Relaxed structures from a DFT study of Al substituting for Ti at the coincidence interface of C54 TiSi2(001) with Si-terminated 3C-SiC(111)

They can include metastable forms and reference structures, such as a clean host or a free molecule. Learned potentials proposed many of the starting structures, and made any amorphous part.

A slab (AlC28Si70Ti20, net moment 1 μB), relaxed in r2SCAN with the first 23 atoms held:
119
Lattice="7.1153 4.1324 0 -7.1577 4.1324 0 0 0 36.32" pbc="T T F"
Si 2.013 2.316 14.02
Si -1.06 2.913 13.993
Si 0.956 5.28 13.977
Si -2.12 5.855 14.02
Si -0.066 8.226 14.012
Si -4.133 3.515 14.056
Si 4.022 4.667 14.057
C -3.802 5.279 14.547
C 0.277 1.771 14.618
C -0.731 4.649 14.614
C -2.76 2.281 14.693
C 5.426 3.492 14.686
C 2.333 4.121 14.692
C 1.263 7.054 14.693
Ti -1.344 1.059 16.422
Si 0.933 2.021 16.514
Si -1.376 4.418 16.481
Ti 0.907 5.341 16.52
Si -3.173 2.805 16.6
Si 2.775 3.618 16.587
Si -6.112 3.726 16.58
Si -1.448 6.82 16.588
Ti -3.806 5.271 16.728
Si 2.005 2.318 6.502
Si -1.057 2.916 6.505
Si -4.112 3.499 6.5
Si 4.035 4.677 6.502
Si 0.969 5.273 6.504
Si -2.089 5.854 6.5
Si -0.063 8.226 6.504
C 0.304 1.733 7.103
C -2.753 2.316 7.103
C 5.397 3.494 7.098
C 2.332 4.092 7.1
C -0.728 4.682 7.11
C -3.79 5.271 7.102
C 1.301 7.045 7.101
Si 0.304 1.729 9.001
Si -2.756 2.318 8.999
Si 5.394 3.498 8.995
Si 2.331 4.09 8.998
Si -0.733 4.682 9.003
Si -3.792 5.273 8.999
Si 1.302 7.043 9
C -1.395 1.134 9.617
C 3.695 2.912 9.617
C 0.629 3.502 9.615
C -2.433 4.091 9.619
C -5.487 4.681 9.622
C 2.664 5.857 9.62
C -0.396 6.454 9.615
Si -1.398 1.134 11.507
Si 3.695 2.909 11.511
Si 0.625 3.494 11.501
Si -2.439 4.093 11.512
Si -5.484 4.683 11.516
Si 2.671 5.859 11.512
Si -0.405 6.46 11.501
C 1.986 2.335 12.121
C -1.083 2.905 12.113
C -4.131 3.482 12.143
C 0.964 5.272 12.117
C -2.089 5.869 12.121
C -0.07 8.229 12.126
C 4.029 4.672 12.152
Ti -0.229 3.203 18.561
Si -0.166 0.464 18.715
Si -2.613 1.709 18.678
Ti -4.899 3.178 18.684
Ti 4.455 3.22 18.678
Si 2.187 4.676 18.693
Si -0.287 5.94 18.739
Si 2.102 1.78 18.83
Si -2.562 4.636 18.832
Si -0.259 1.81 20.804
Ti -2.593 3.165 20.843
Si -0.191 4.584 20.813
Ti 2.149 3.235 20.858
Si -4.973 4.562 20.863
Si 4.587 4.584 20.858
Si 2.097 5.948 20.859
Si -2.637 5.973 20.868
Ti -0.243 7.333 20.861
Ti 0.972 1.14 22.973
Si -1.353 2.54 22.973
Si 3.373 2.534 22.979
Si -3.815 3.874 22.96
Si 0.916 3.869 22.995
Si 5.686 3.865 22.98
Ti -1.418 5.263 22.978
Ti 3.34 5.259 22.982
Si 0.988 6.651 22.98
Ti -1.403 1.131 25.089
Si -3.767 2.535 25.09
Si 1.012 2.533 25.128
Si -6.201 3.853 25.08
Si -1.46 3.862 25.128
Si 3.341 3.872 25.133
Ti -3.783 5.268 25.082
Ti 0.958 5.267 25.143
Si -1.404 6.654 25.152
Si -0.106 0.573 27.16
Si 2.143 1.74 27.233
Si -2.578 1.962 27.16
Ti -5.008 3.159 27.229
Si 2.09 4.446 27.231
Ti -0.229 3.183 27.331
Ti 4.531 3.178 27.325
Si -2.626 4.519 27.265
Si -0.331 5.814 27.271
Si 0.078 7.403 29.04
Si 3.132 5.531 29.076
Si -4.111 4.651 29.203
Ti 2.473 3.054 29.392
Si 0.233 1.637 29.465
Ti -1.721 5.602 29.454
Al -1.976 2.848 29.58
Si 4.943 4.044 29.896
Si 0.265 4.135 29.868

A slab (AlC28Si70Ti20, net moment 1 μB), relaxed in r2SCAN with the first 23 atoms held:
119
Lattice="7.1153 4.1324 0 -7.1577 4.1324 0 0 0 36.32" pbc="T T F"
Si 2.013 2.316 14.02
Si -1.06 2.913 13.993
Si 0.956 5.28 13.977
Si -2.12 5.855 14.02
Si -0.066 8.226 14.012
Si -4.133 3.515 14.056
Si 4.022 4.667 14.057
C -3.802 5.279 14.547
C 0.277 1.771 14.618
C -0.731 4.649 14.614
C -2.76 2.281 14.693
C 5.426 3.492 14.686
C 2.333 4.121 14.692
C 1.263 7.054 14.693
Ti -1.344 1.059 16.422
Si 0.933 2.021 16.514
Si -1.376 4.418 16.481
Ti 0.907 5.341 16.52
Si -3.173 2.805 16.6
Si 2.775 3.618 16.587
Si -6.112 3.726 16.58
Si -1.448 6.82 16.588
Ti -3.806 5.271 16.728
Si 2.005 2.318 6.502
Si -1.057 2.916 6.505
Si -4.112 3.499 6.5
Si 4.035 4.677 6.502
Si 0.968 5.273 6.504
Si -2.089 5.854 6.5
Si -0.063 8.226 6.504
C 0.304 1.733 7.103
C -2.753 2.316 7.102
C 5.397 3.494 7.098
C 2.332 4.092 7.1
C -0.728 4.682 7.11
C -3.79 5.271 7.102
C 1.301 7.046 7.101
Si 0.304 1.729 9.001
Si -2.756 2.318 8.999
Si 5.394 3.498 8.995
Si 2.331 4.09 8.998
Si -0.733 4.682 9.003
Si -3.792 5.273 8.999
Si 1.301 7.044 9
C -1.395 1.134 9.616
C 3.695 2.912 9.617
C 0.629 3.503 9.615
C -2.433 4.091 9.619
C -5.487 4.682 9.622
C 2.664 5.857 9.62
C -0.396 6.454 9.614
Si -1.398 1.134 11.507
Si 3.695 2.909 11.511
Si 0.625 3.494 11.501
Si -2.439 4.093 11.512
Si -5.484 4.684 11.516
Si 2.671 5.859 11.512
Si -0.405 6.46 11.501
C 1.986 2.336 12.121
C -1.083 2.905 12.113
C -4.131 3.482 12.143
C 0.964 5.272 12.117
C -2.089 5.87 12.121
C -0.07 8.229 12.126
C 4.029 4.672 12.152
Ti -0.231 3.202 18.559
Si -0.167 0.466 18.716
Si -2.611 1.712 18.68
Ti -4.9 3.178 18.683
Ti 4.454 3.219 18.678
Si 2.183 4.673 18.693
Si -0.29 5.941 18.738
Si 2.1 1.778 18.827
Si -2.562 4.63 18.831
Si -0.265 1.814 20.803
Ti -2.6 3.165 20.849
Si -0.196 4.582 20.809
Ti 2.147 3.232 20.854
Si -4.97 4.566 20.861
Si 4.582 4.581 20.862
Si 2.085 5.946 20.858
Si -2.634 5.97 20.866
Ti -0.246 7.336 20.86
Ti 0.969 1.141 22.965
Si -1.364 2.537 22.982
Si 3.367 2.522 22.972
Si -3.827 3.863 22.983
Si 0.915 3.871 22.98
Si 5.686 3.872 22.982
Ti -1.42 5.252 22.979
Ti 3.331 5.269 22.982
Si 0.986 6.656 22.979
Ti -1.406 1.129 25.116
Si -3.742 2.529 25.125
Si 0.975 2.551 25.101
Si -6.201 3.867 25.087
Si -1.463 3.855 25.144
Si 3.301 3.863 25.083
Ti -3.779 5.27 25.108
Ti 0.93 5.27 25.133
Si -1.387 6.656 25.112
Si -0.099 0.572 27.201
Si 2.104 1.739 27.194
Ti 4.469 3.153 27.188
Si 2.181 4.665 27.233
Si -2.616 1.704 27.301
Ti -4.98 3.225 27.273
Ti -0.231 3.199 27.315
Si -2.614 4.593 27.327
Si -0.339 5.913 27.262
Si 0.284 7.416 29.145
Al 2.249 3.189 29.338
Si -4.275 4.793 29.317
Ti -2.417 3.003 29.445
Si 4.721 4.461 29.445
Si 2.424 5.92 29.391
Ti -1.81 5.962 29.437
Si -0.152 1.707 29.515
Si -0.046 4.083 29.912

A slab (AlC28Si70Ti20, net moment 2 μB), relaxed in r2SCAN with the first 23 atoms held:
119
Lattice="7.1153 4.1324 0 -7.1577 4.1324 0 0 0 36.32" pbc="T T F"
Si 2.013 2.316 14.02
Si -1.06 2.913 13.993
Si 0.956 5.28 13.977
Si -2.12 5.855 14.02
Si -0.066 8.226 14.012
Si -4.133 3.515 14.056
Si 4.022 4.667 14.057
C -3.802 5.279 14.547
C 0.277 1.771 14.618
C -0.731 4.649 14.614
C -2.76 2.281 14.693
C 5.426 3.492 14.686
C 2.333 4.121 14.692
C 1.263 7.054 14.693
Ti -1.344 1.059 16.422
Si 0.933 2.021 16.514
Si -1.376 4.418 16.481
Ti 0.907 5.341 16.52
Si -3.173 2.805 16.6
Si 2.775 3.618 16.587
Si -6.112 3.726 16.58
Si -1.448 6.82 16.588
Ti -3.806 5.271 16.728
Al -2.412 4.092 4.711
Si 2.026 2.306 6.523
Si -1.064 2.917 6.464
Si -4.105 3.503 6.46
Si 4.035 4.702 6.522
Si 0.949 5.262 6.531
Si -2.095 5.851 6.461
Si -0.062 8.225 6.476
C 0.306 1.733 7.072
C -2.753 2.318 7.145
C 5.395 3.497 7.067
C 2.333 4.091 7.092
C -0.731 4.682 7.145
C -3.788 5.271 7.146
C 1.304 7.043 7.07
Si 0.301 1.729 8.988
Si -2.755 2.321 9.013
Si 5.394 3.496 8.983
Si 2.331 4.09 9.001
Si -0.735 4.681 9.012
Si -3.79 5.272 9.014
Si 1.305 7.045 8.986
C -1.393 1.131 9.613
C 3.698 2.915 9.619
C 0.63 3.499 9.614
C -2.433 4.092 9.635
C -5.491 4.682 9.618
C 2.66 5.858 9.621
C -0.394 6.457 9.609
Si -1.396 1.132 11.504
Si 3.697 2.911 11.511
Si 0.626 3.491 11.5
Si -2.439 4.093 11.518
Si -5.487 4.683 11.514
Si 2.668 5.859 11.512
Si -0.404 6.463 11.498
C 1.988 2.335 12.121
C -1.082 2.902 12.114
C -4.133 3.482 12.145
C 0.962 5.271 12.117
C -2.088 5.872 12.122
C -0.07 8.229 12.128
C 4.029 4.674 12.152
Ti -0.231 3.203 18.562
Si -0.167 0.464 18.715
Si -2.613 1.708 18.679
Ti -4.899 3.178 18.684
Ti 4.454 3.22 18.678
Si 2.186 4.674 18.694
Si -0.289 5.941 18.738
Si 2.101 1.777 18.831
Si -2.562 4.635 18.833
Si -0.262 1.81 20.803
Ti -2.599 3.163 20.843
Si -0.198 4.584 20.81
Ti 2.147 3.234 20.859
Si -4.971 4.563 20.865
Si 4.584 4.583 20.861
Si 2.091 5.944 20.858
Si -2.643 5.973 20.868
Ti -0.247 7.332 20.862
Ti 0.968 1.135 22.969
Si -1.361 2.539 22.971
Si 3.367 2.531 22.985
Si -3.82 3.86 22.975
Si 0.91 3.874 22.989
Si 5.685 3.861 22.984
Ti -1.424 5.264 22.974
Ti 3.334 5.26 22.984
Si 0.987 6.651 22.983
Ti -1.411 1.123 25.092
Si -3.749 2.521 25.125
Si 0.995 2.537 25.094
Si -6.2 3.845 25.082
Si -1.469 3.864 25.109
Si 3.328 3.878 25.141
Ti -3.795 5.261 25.095
Ti 0.945 5.269 25.149
Si -1.407 6.647 25.155
Si -0.095 0.606 27.164
Si 2.109 1.763 27.231
Si -2.506 1.963 27.233
Si 2.051 4.431 27.227
Ti 4.5 3.149 27.316
Ti -4.978 3.15 27.287
Ti -0.242 3.185 27.31
Si -2.607 4.512 27.273
Si -0.335 5.823 27.286
Si 3.08 5.527 29.022
Si 0.039 7.476 29.057
Si -4.12 4.776 29.17
Si -0.623 1.656 29.415
Ti 2.409 3.115 29.401
Ti -1.721 5.657 29.444
Si 0.087 3.899 29.896
Si 4.851 4.052 29.905

A slab (AlC28Si70Ti20, net moment 7 μB), relaxed in r2SCAN with the first 23 atoms held:
119
Lattice="7.1153 4.1324 0 -7.1577 4.1324 0 0 0 36.32" pbc="T T F"
Si 2.013 2.316 14.02
Si -1.06 2.913 13.993
Si 0.956 5.28 13.977
Si -2.12 5.855 14.02
Si -0.066 8.226 14.012
Si -4.133 3.515 14.056
Si 4.022 4.667 14.057
C -3.802 5.279 14.547
C 0.277 1.771 14.618
C -0.731 4.649 14.614
C -2.76 2.281 14.693
C 5.426 3.492 14.686
C 2.333 4.121 14.692
C 1.263 7.054 14.693
Ti -1.344 1.059 16.422
Si 0.933 2.021 16.514
Si -1.376 4.418 16.481
Ti 0.907 5.341 16.52
Si -3.173 2.805 16.6
Si 2.775 3.618 16.587
Si -6.112 3.726 16.58
Si -1.448 6.82 16.588
Ti -3.806 5.271 16.728
Si 2.005 2.319 6.498
Si -1.055 2.909 6.5
Si -4.116 3.5 6.498
Si 4.033 4.681 6.498
Si 0.972 5.271 6.499
Si -2.091 5.861 6.495
Si -0.061 8.222 6.5
C 0.308 1.728 7.106
C -2.754 2.319 7.104
C 5.396 3.499 7.101
C 2.334 4.09 7.103
C -0.728 4.681 7.101
C -3.789 5.272 7.103
C 1.303 7.042 7.106
Si 0.305 1.727 9.002
Si -2.756 2.319 9
Si 5.394 3.5 8.997
Si 2.332 4.089 8.999
Si -0.733 4.682 8.998
Si -3.791 5.273 9
Si 1.302 7.042 9.002
C -1.395 1.136 9.618
C 3.696 2.912 9.618
C 0.629 3.503 9.614
C -2.432 4.092 9.618
C -5.486 4.681 9.623
C 2.664 5.856 9.621
C -0.397 6.454 9.614
Si -1.398 1.135 11.507
Si 3.695 2.909 11.511
Si 0.625 3.495 11.5
Si -2.438 4.093 11.511
Si -5.484 4.683 11.517
Si 2.671 5.859 11.512
Si -0.405 6.46 11.5
C 1.986 2.336 12.121
C -1.083 2.905 12.113
C -4.13 3.482 12.143
C 0.964 5.272 12.117
C -2.089 5.87 12.121
C -0.07 8.229 12.126
C 4.029 4.672 12.152
Ti -0.231 3.203 18.558
Si -0.168 0.468 18.716
Si -2.611 1.714 18.68
Ti -4.9 3.178 18.684
Ti 4.453 3.22 18.68
Si 2.184 4.674 18.694
Si -0.289 5.941 18.738
Si 2.1 1.777 18.827
Si -2.561 4.631 18.83
Si -0.264 1.814 20.801
Ti -2.601 3.168 20.85
Si -0.194 4.581 20.806
Ti 2.15 3.23 20.854
Si -4.971 4.566 20.864
Si 4.579 4.584 20.864
Si 2.088 5.944 20.861
Si -2.638 5.97 20.866
Ti -0.247 7.336 20.86
Ti 0.965 1.133 22.97
Si -1.368 2.541 22.975
Si 3.363 2.522 22.98
Si -3.818 3.872 22.986
Si 0.915 3.864 22.971
Si 5.685 3.867 22.977
Ti -1.417 5.259 22.971
Ti 3.33 5.27 22.995
Si 0.982 6.66 22.977
Ti -1.414 1.13 25.091
Si 0.989 2.542 25.086
Si -3.774 2.551 25.13
Si -6.209 3.851 25.111
Si -1.461 3.853 25.104
Si 3.316 3.863 25.104
Ti -3.793 5.273 25.114
Ti 0.948 5.261 25.099
Si -1.384 6.66 25.113
Si -0.133 0.589 27.183
Si -2.612 1.78 27.237
Si 2.126 1.819 27.228
Ti 4.527 3.188 27.229
Si 2.154 4.579 27.226
Si -0.34 5.804 27.235
Ti -5.006 3.204 27.324
Ti -0.227 3.183 27.262
Si -2.609 4.577 27.28
Si -0.019 7.412 29.077
Si -4.413 4.881 29.321
Si 2.242 5.765 29.336
Ti -2.558 3.096 29.382
Ti 2.165 3.219 29.382
Si 4.47 4.65 29.368
Si -0.192 1.845 29.503
Al -2.087 5.944 29.514
Si -0.169 4.227 29.637
